Relaxed surfaces of SnZrO4 (P2/c)

Miller indices refer to the conventional cell with roughly a = 4.9 Å, b = 5.7 Å, c = 5.2 Å, beta = 90.3°. A slab's termination, or an adsorbate's site, needn't be the most stable one. Unless it was free, the lattice is the bulk crystal's, which may come from another functional.

A (010) slab (16 O, 4 Sn and 4 Zr atoms), relaxed in r2SCAN:
24
Lattice="4.8756 0 0 -0.1543 5.243 0 0 0 25.2584" pbc="T T F"
O 3.63 2.772 7.527
O 1.014 5.092 7.527
Sn -0.039 1.311 8.093
Zr 2.322 3.932 8.634
O 3.539 0.357 9.218
O 1.26 2.265 9.218
O 3.464 3.033 10.362
O 1.18 4.832 10.362
Zr 2.399 1.311 10.85
Sn -0.116 3.932 11.628
O 3.761 0.362 12.053
O 1.037 2.259 12.053
O 3.684 2.984 13.205
O 0.96 4.881 13.205
Sn -0.039 1.311 13.631
Zr 2.322 3.932 14.408
O 3.541 0.411 14.897
O 1.257 2.21 14.897
O 3.462 2.978 16.041
O 1.182 4.886 16.041
Zr 2.399 1.311 16.625
Sn -0.116 3.932 17.165
O 3.708 0.151 17.731
O 1.091 2.471 17.731

A (11-1) slab (32 O, 8 Sn and 8 Zr atoms), relaxed in r2SCAN:
48
Lattice="7.0555 0 0 -3.2626 6.7824 0 0 0 26.6525" pbc="T T F"
O 2.064 4.87 7.762
O 4.444 2.844 7.947
O -0.947 5.429 7.885
O 0.566 2.305 8.461
Zr 2.618 3.146 8.626
Sn 0.851 6.189 8.614
O 2.757 0.928 8.82
Sn -1.032 3.595 8.881
Zr 0.862 0.099 8.987
O 5.78 0.308 9.405
O 4.445 4.959 9.744
O 0.389 4.771 10.03
O 2.685 3.082 10.669
O 5.582 2.811 10.809
O 0.867 0.711 10.958
Zr 5.844 0.896 11.491
O 3.849 0.34 11.614
Sn 4.205 4.227 11.615
Zr 0.717 4.926 12.03
O 2.688 5.554 11.957
Sn 2.344 1.621 12.058
O -1.305 5.104 12.563
O 0.87 3.001 12.748
O 3.728 2.843 13.078
O 6.06 1.045 13.574
O 1.863 0.886 13.904
O 0.775 5.566 14.09
Sn 0.388 2.266 14.595
Zr -1.247 5.744 14.623
O 3.837 5.116 14.696
O -1.117 3.548 15.038
Sn 2.321 6.443 15.037
Zr 3.944 2.992 15.162
O 1.866 3.177 15.695
O 4.206 1.077 15.843
O 0.047 0.806 15.983
O -0.919 5.899 16.623
O 2.081 5.711 16.908
O 4.008 3.579 17.247
Zr 1.87 3.789 17.665
Sn 3.764 0.292 17.772
O -0.025 2.959 17.832
Zr 0.115 0.742 18.026
Sn -1.381 4.481 18.039
O 2.167 1.582 18.191
O 5.344 1.043 18.706
O 0.417 5.241 18.768
O -2.594 5.8 18.89
